Relaxed crystal structures

Ca2Y2BeN4 (I4/mmm), relaxed in r2SCAN:
{"group": "I4/mmm", "cell": {"a": 3.501, "c": 21.164}, "sites": [["Be", "2a", 0, 0, 0], ["N", "4e", 0, 0, 0.0725], ["Y", "4e", 0, 0, 0.1929], ["N", "4e", 0, 0, 0.305], ["Ca", "4e", 0, 0, 0.4179]]}

Ca2BeSc2N4 (I4/mmm), relaxed in r2SCAN:
{"group": "I4/mmm", "cell": {"a": 3.37, "c": 20.359}, "sites": [["Be", "2a", 0, 0, 0], ["N", "4e", 0, 0, 0.0752], ["Sc", "4e", 0, 0, 0.1971], ["N", "4e", 0, 0, 0.3006], ["Ca", "4e", 0, 0, 0.415]]}

Ca2Be2ZrN4 (R-3m), relaxed in r2SCAN:
{"group": "R-3m", "cell": {"a": 3.226, "c": 33.275}, "sites": [["Zr", "3a", 0, 0, 0], ["N", "6c", 0, 0, 0.2965], ["Ca", "6c", 0, 0, 0.4184], ["N", "6c", 0, 0, 0.1335], ["Be", "6c", 0, 0, 0.1844]]}

Ca2Be2ZrN4 (P-1), relaxed in r2SCAN:
{"group": "P-1", "cell": {"a": 5.774, "b": 5.774, "c": 11.005, "alpha": 84.98, "beta": 100.07, "gamma": 120}, "sites": [["Zr", "1f", 0.5, 0, 0.5], ["Zr", "2i", 0.1624, 0.3309, 0.5], ["N", "2i", 0.8, 0.0028, 0.3896], ["N", "2i", 0.1271, 0.6672, 0.3897], ["N", "2i", 0.4625, 0.3297, 0.3895], ["Ca", "2i", 0.0785, 0.0005, 0.2338], ["Ca", "2i", 0.4185, 0.666, 0.2557], ["Ca", "2i", 0.7446, 0.3333, 0.2352], ["N", "2i", 0.3759, 0.9663, 0.0989], ["N", "2i", 0.0665, 0.3765, 0.0989], ["N", "2i", 0.6564, 0.6571, 0.0989], ["Be", "2i", 0.3286, 0.4142, 0.0413], ["Be", "2i", 0.5997, 0.9008, 0.0413], ["Be", "2i", 0.113, 0.6851, 0.0413]]}

Ca2Be2ZrN4 (P21/c), relaxed in r2SCAN:
{"group": "P2_1/c", "cell": {"a": 10.979, "b": 3.402, "c": 5.64, "beta": 98.4}, "sites": [["Ca", "4e", 0.2578, 0.0299, 0.4087], ["Be", "4e", 0.4638, 0.6582, 0.3532], ["Zr", "2a", 0, 0, 0], ["N", "4e", 0.1103, 0.5032, 0.1978], ["N", "4e", 0.4035, 0.5918, 0.6114]]}

Ca2La2BeN4 (I4/mmm), relaxed in r2SCAN:
{"group": "I4/mmm", "cell": {"a": 3.671, "c": 22.116}, "sites": [["Be", "2a", 0, 0, 0], ["N", "4e", 0, 0, 0.0697], ["La", "4e", 0, 0, 0.1896], ["N", "4e", 0, 0, 0.3078], ["Ca", "4e", 0, 0, 0.4197]]}

Ca2Y2BeN4 (C2/m), relaxed in r2SCAN:
{"group": "C2/m", "cell": {"a": 21.924, "b": 3.496, "c": 7.009, "beta": 99.14}, "sites": [["Be", "2a", 0, 0, 0], ["Be", "2c", 0, 0, 0.5], ["N", "4i", 0.0707, 0, 0.0234], ["N", "4i", 0.071, 0, 0.5453], ["Y", "4i", 0.5868, 0, 0.7935], ["Ca", "4i", 0.587, 0, 0.2913], ["Y", "4i", 0.1972, 0, 0.5964], ["Ca", "4i", 0.1958, 0, 0.0982], ["N", "4i", 0.6949, 0, 0.3596], ["N", "4i", 0.6861, 0, 0.8327]]}

Ca2Y2BeN4 (P4/nmm), relaxed in r2SCAN:
{"group": "P4/nmm", "origin": 2, "cell": {"a": 3.499, "c": 21.23}, "sites": [["N", "2c", 0.25, 0.25, 0.064], ["Be", "2c", 0.25, 0.25, 0.1363], ["N", "2c", 0.25, 0.25, 0.2086], ["Y", "2c", 0.25, 0.25, 0.3283], ["N", "2c", 0.25, 0.25, 0.442], ["Y", "2c", 0.25, 0.25, 0.5574], ["N", "2c", 0.25, 0.25, 0.6701], ["Ca", "2c", 0.25, 0.25, 0.7823], ["Ca", "2c", 0.25, 0.25, 0.9486]]}

Ca2Y2BeN4 (I4/mmm), relaxed in r2SCAN:
{"group": "I4/mmm", "cell": {"a": 3.498, "c": 63.762}, "sites": [["Be", "2a", 0, 0, 0], ["N", "4e", 0, 0, 0.0241], ["Ca", "4e", 0, 0, 0.0625], ["Ca", "4e", 0, 0, 0.1178], ["N", "4e", 0, 0, 0.1552], ["Y", "4e", 0, 0, 0.1927], ["N", "4e", 0, 0, 0.231], ["Y", "4e", 0, 0, 0.2691], ["N", "4e", 0, 0, 0.3075], ["Y", "4e", 0, 0, 0.3453], ["N", "4e", 0, 0, 0.3852], ["Be", "4e", 0, 0, 0.4093], ["N", "4e", 0, 0, 0.4334], ["Ca", "4e", 0, 0, 0.4718]]}
